Relaxed crystal structures

Co2AlSi2 (P-3m1), relaxed in r2SCAN+rVV10:
{"group": "P-3m1", "cell": {"a": 3.886, "c": 4.578}, "sites": [["Al", "1a", 0, 0, 0], ["Co", "2d", "1/3", "2/3", 0.1616], ["Si", "2d", "1/3", "2/3", 0.6517]]}

Ir2AlSi2 (P-3m1), relaxed in r2SCAN+rVV10:
{"group": "P-3m1", "cell": {"a": 4.109, "c": 4.982}, "sites": [["Al", "1a", 0, 0, 0], ["Ir", "2d", "1/3", "2/3", 0.1769], ["Si", "2d", "1/3", "2/3", 0.6521]]}

Os2AlSi2 (P-3m1), relaxed in r2SCAN+rVV10:
{"group": "P-3m1", "cell": {"a": 4.113, "c": 4.959}, "sites": [["Al", "1a", 0, 0, 0], ["Os", "2d", "1/3", "2/3", 0.1682], ["Si", "2d", "1/3", "2/3", 0.6471]]}

KAlSi (P63/mmc), relaxed in r2SCAN+rVV10:
{"group": "P6_3/mmc", "cell": {"a": 4.225, "c": 10.846}, "sites": [["K", "2a", 0, 0, 0], ["Al", "2c", "1/3", "2/3", 0.25], ["Si", "2d", "1/3", "2/3", 0.75]]}

CsAlSi (P63/mmc), relaxed in r2SCAN+rVV10:
{"group": "P6_3/mmc", "cell": {"a": 4.246, "c": 12.386}, "sites": [["Cs", "2a", 0, 0, 0], ["Al", "2c", "1/3", "2/3", 0.25], ["Si", "2d", "1/3", "2/3", 0.75]]}

RbAlSi (P63/mmc), relaxed in r2SCAN+rVV10:
{"group": "P6_3/mmc", "cell": {"a": 4.242, "c": 11.548}, "sites": [["Rb", "2a", 0, 0, 0], ["Al", "2c", "1/3", "2/3", 0.25], ["Si", "2d", "1/3", "2/3", 0.75]]}

K2GaAlSi2 (P-6m2), relaxed in r2SCAN+rVV10:
{"group": "P-6m2", "cell": {"a": 4.185, "c": 10.792}, "sites": [["K", "2g", 0, 0, 0.2519], ["Al", "1c", "1/3", "2/3", 0], ["Si", "1e", "2/3", "1/3", 0], ["Ga", "1f", "2/3", "1/3", 0.5], ["Si", "1d", "1/3", "2/3", 0.5]]}

K2GaAlSi2 (P-4m2), relaxed in r2SCAN+rVV10:
{"group": "P-4m2", "cell": {"a": 4.236, "c": 8.15}, "sites": [["Al", "1a", 0, 0, 0], ["Ga", "1b", 0.5, 0.5, 0], ["Si", "2g", 0, 0.5, 0.1824], ["K", "2g", 0, 0.5, 0.6502]]}

Na2GaAlSi2 (P-6m2), relaxed in r2SCAN+rVV10:
{"group": "P-6m2", "cell": {"a": 4.137, "c": 9.166}, "sites": [["Na", "2g", 0, 0, 0.2513], ["Al", "1c", "1/3", "2/3", 0], ["Si", "1e", "2/3", "1/3", 0], ["Ga", "1f", "2/3", "1/3", 0.5], ["Si", "1d", "1/3", "2/3", 0.5]]}

CaAl2Si2 (P-3m1), relaxed in r2SCAN+rVV10:
{"group": "P-3m1", "cell": {"a": 4.133, "c": 7.071}, "sites": [["Ca", "1a", 0, 0, 0], ["Al", "2d", "1/3", "2/3", 0.6294], ["Si", "2d", "1/3", "2/3", 0.2644]]}
